Relaxed crystal structures

Ca2Hf7O16 (R-3), relaxed in PBE0:
{"group": "R-3", "cell": {"a": 6.33, "c": 26.388}, "sites": [["Ca", "6c", 0, 0, 0.3334], ["Hf", "3a", 0, 0, 0], ["Hf", "18f", 0.0017, 0.372, 0.8859], ["O", "6c", 0, 0, 0.238], ["O", "6c", 0, 0, 0.4265], ["O", "18f", 0.0076, 0.2878, 0.9595], ["O", "18f", 0.0135, 0.2886, 0.1362]]}

CaHf4N6 (Cmcm), relaxed in PBE0:
{"group": "Cmcm", "cell": {"a": 3.18, "b": 10.598, "c": 16.538}, "sites": [["Ca", "4c", 0, 0.1534, 0.25], ["Hf", "8f", 0, 0.1025, 0.641], ["Hf", "8f", 0, 0.3681, 0.5482], ["N", "4a", 0, 0, 0], ["N", "4c", 0, 0.8158, 0.25], ["N", "8f", 0, 0.2661, 0.0788], ["N", "8f", 0, 0.4727, 0.6536]]}

CaHfBr6 (P-31m), relaxed in PBE0:
{"group": "P-31m", "cell": {"a": 7.501, "c": 7.18}, "sites": [["Ca", "1a", 0, 0, 0], ["Hf", "1b", 0, 0, 0.5], ["Br", "6k", 0.2804, 0, 0.2821]]}

CaHfBr6 (R-3), relaxed in PBE0:
{"group": "R-3", "cell": {"a": 6.943, "c": 18.891}, "sites": [["Hf", "3a", 0, 0, 0], ["Ca", "3b", 0, 0, 0.5], ["Br", "18f", 0.3105, 0.3077, 0.0791]]}

CaHf(BO3)2 (R-3), relaxed in PBE0:
{"group": "R-3", "cell": {"a": 4.921, "c": 16.168}, "sites": [["Ca", "3a", 0, 0, 0], ["Hf", "3b", 0, 0, 0.5], ["B", "6c", 0, 0, 0.2426], ["O", "18f", 0.0385, 0.4071, 0.9099]]}

Ca2Cu2HfS5 (C2/m), relaxed in PBE0:
{"group": "C2/m", "cell": {"a": 12.562, "b": 3.772, "c": 9.265, "beta": 117.06}, "sites": [["Ca", "4i", 0.1653, 0, 0.7085], ["Cu", "4i", 0.4327, 0, 0.6956], ["Hf", "2a", 0, 0, 0], ["S", "2d", 0, 0.5, 0.5], ["S", "4i", 0.1672, 0, 0.289], ["S", "4i", 0.3848, 0, 0.0617]]}

Ca2Hf3O8 (C2/m), relaxed in PBE0:
{"group": "C2/m", "cell": {"a": 11.312, "b": 6.454, "c": 5.39, "beta": 110.8}, "sites": [["Ca", "4i", 0.2801, 0, 0.8486], ["Hf", "2a", 0, 0, 0], ["Hf", "4h", 0, 0.2636, 0.5], ["O", "4i", 0.1005, 0, 0.4113], ["O", "4i", 0.3968, 0, 0.5668], ["O", "8j", 0.1097, 0.2189, 0.8957]]}
